Relaxed surfaces of Sr2MgWO6 (Fm-3m)

Miller indices refer to the conventional cell with roughly a = 7.9 Å. A slab's termination, or an adsorbate's site, needn't be the most stable one. Unless it was free, the lattice is the bulk crystal's, which may come from another functional.

A (110) slab (4 Mg, 24 O, 8 Sr and 4 W atoms), relaxed in r2SCAN with the first 16 atoms held:
40
Lattice="5.5947 0 0 0 7.9121 0 0 0 26.4985" pbc="T T F"
Mg 0 0 11.851
O 0 2.042 11.851
Sr 2.797 1.978 11.851
W 0 3.956 11.851
O 0 5.87 11.851
Sr 2.797 5.934 11.851
O 1.353 3.956 13.204
O 4.241 3.956 13.204
O 1.444 0 13.295
O 4.151 0 13.295
W 2.797 0 14.648
O 2.797 1.914 14.648
Sr 0 1.978 14.648
Mg 2.797 3.956 14.648
Sr 0 5.934 14.648
O 2.797 5.998 14.648
O 1.36 0 7.816
O 4.234 0 7.816
W 2.797 0 8.881
O 2.797 1.986 9.03
O 2.797 5.926 9.03
Sr 0 1.705 9.187
Sr 0 6.207 9.187
Mg 2.797 3.956 9.252
O 1.463 0 10.448
O 4.132 0 10.448
O 1.304 3.956 10.442
O 4.29 3.956 10.442
O 1.493 0 16.057
O 4.102 0 16.057
O 1.335 3.956 16.051
O 4.26 3.956 16.051
Mg 0 0 17.246
Sr 2.797 2.251 17.312
Sr 2.797 5.661 17.312
O 0 1.97 17.468
O 0 5.942 17.468
W 0 3.956 17.617
O 1.437 3.956 18.682
O 4.158 3.956 18.682

A (100) slab (3 Mg, 18 O, 6 Sr and 3 W atoms), relaxed in r2SCAN with the first 10 atoms held:
30
Lattice="5.5947 0 0 0 5.5947 0 0 0 25.3543" pbc="T T F"
W 0 0 11.656
O 1.353 1.353 11.656
O 4.241 1.353 11.656
Mg 2.797 2.797 11.656
O 1.353 4.241 11.656
O 4.241 4.241 11.656
O 0 0 13.57
Sr 2.797 0 13.634
Sr 0 2.797 13.634
O 2.797 2.797 13.698
Mg 0 0 7.685
O 1.473 1.473 7.7
O 4.122 1.473 7.7
O 1.473 4.122 7.7
O 4.122 4.122 7.7
W 2.797 2.797 7.865
Sr 2.797 0 9.587
Sr 0 2.797 9.587
O 0 0 9.72
O 2.797 2.797 9.673
O 1.446 1.446 15.61
O 4.148 1.446 15.61
W 2.797 2.797 15.619
O 1.446 4.148 15.61
O 4.148 4.148 15.61
Mg 0 0 15.717
Sr 2.797 0 17.442
Sr 0 2.797 17.442
O 2.797 2.797 17.551
O 0 0 17.741

A (210) slab (6 Mg, 36 O, 12 Sr and 6 W atoms), relaxed in r2SCAN with the first 30 atoms held:
60
Lattice="7.9121 0 0 -3.956 8.846 0 0 0 26.8136" pbc="T T F"
O 3.956 0.057 11.238
Sr -1.978 4.423 11.21
Sr 1.978 4.423 11.21
O 3.956 8.789 11.181
O 3.956 6.221 12.037
Mg 0 1.769 12.094
O 2.042 1.769 12.094
W 3.956 1.769 12.094
O 5.87 1.769 12.094
O 0 6.163 12.152
O 3.956 3.481 12.95
O 0 3.596 13.008
Sr -1.978 7.961 12.979
Sr 1.978 7.961 12.979
O 3.956 0.913 13.806
O 0 0.856 13.921
O -1.914 5.308 13.863
W 0 5.308 13.863
O 1.914 5.308 13.863
Mg 3.956 5.308 13.863
Sr 1.978 2.654 14.748
Sr 5.934 2.654 14.748
O 0 7.019 14.719
O 3.956 7.134 14.777
W 0 0 15.633
O 1.914 0 15.633
Mg 3.956 0 15.633
O 5.998 0 15.633
O 0 4.452 15.575
O 3.956 4.394 15.69
O 0 4.027 6.797
W 0 3.737 8.492
O 1.877 3.227 8.557
O 6.035 3.227 8.557
Mg 3.956 3.611 8.673
O 3.956 8.148 8.727
O 0 5.284 9.411
O 3.956 5.311 9.534
Sr 1.801 0.889 9.663
Sr 6.111 0.889 9.663
O 0 2.533 10.156
W 3.956 7.06 10.197
O 3.956 2.523 10.32
O -2.021 7.139 10.349
O 2.021 7.139 10.349
Mg 0 7.026 10.42
O 3.956 1.879 16.411
O 0 1.716 16.521
Sr -2.068 6.221 16.518
Sr 2.068 6.221 16.518
Mg 0 3.48 17.219
O 3.956 8.098 17.372
O 1.97 3.558 17.458
W 3.956 3.611 17.534
O 5.942 3.558 17.458
O 0 7.982 17.533
Sr 2.228 0.824 17.993
Sr 5.684 0.824 17.993
O 3.956 5.291 18.168
O 3.956 2.406 18.938

A (111) slab (6 Mg, 36 O, 12 Sr and 6 W atoms), relaxed in r2SCAN with the first 22 atoms held:
60
Lattice="5.5947 0 0 0 9.6903 0 0 0 29.1041" pbc="T T F"
Mg 0 3.23 12.268
Mg 2.797 8.075 12.268
O 0 1.563 13.447
Sr 2.797 1.615 13.41
O 1.444 4.064 13.447
O 4.151 4.064 13.447
O 2.797 6.408 13.447
Sr 0 6.46 13.41
O 1.353 8.909 13.447
O 4.241 8.909 13.447
W 0 0 14.552
W 2.797 4.845 14.552
O 1.353 0.781 15.657
O 4.241 0.781 15.657
Sr 0 3.23 15.694
O 2.797 3.283 15.657
O 1.444 5.626 15.657
O 4.151 5.626 15.657
O 0 8.128 15.657
Sr 2.797 8.075 15.694
Mg 2.797 1.615 16.836
Mg 0 6.46 16.836
Mg 0 0.055 8.075
O 1.464 0.998 8.657
O 4.131 0.998 8.657
O 1.366 5.75 8.922
O 4.228 5.75 8.922
O 0 8.1 8.883
Sr 0 3.334 9.03
O 2.797 3.315 9.081
Sr 2.797 7.889 9.129
W 2.797 1.686 9.885
W 0 6.416 9.924
O 2.797 0.004 10.927
O 1.41 2.296 11.072
O 4.185 2.296 11.072
O 0 4.859 11.065
Sr 2.797 4.892 11.092
O 1.339 7.257 11.122
O 4.256 7.257 11.122
Sr 0 9.638 11.25
Sr 0 0.052 17.854
O 1.339 2.433 17.982
O 4.256 2.433 17.982
O 0 4.831 18.039
Sr 2.797 4.799 18.012
O 1.41 7.394 18.032
O 4.185 7.394 18.032
O 2.797 9.687 18.177
W 0 3.275 19.181
W 2.797 8.005 19.219
Sr 2.797 1.801 19.975
O 2.797 6.375 20.023
Sr 0 6.356 20.074
O 0 1.59 20.221
O 1.366 3.94 20.182
O 4.228 3.94 20.182
O 1.464 8.692 20.448
O 4.131 8.692 20.448
Mg 0 9.635 21.029
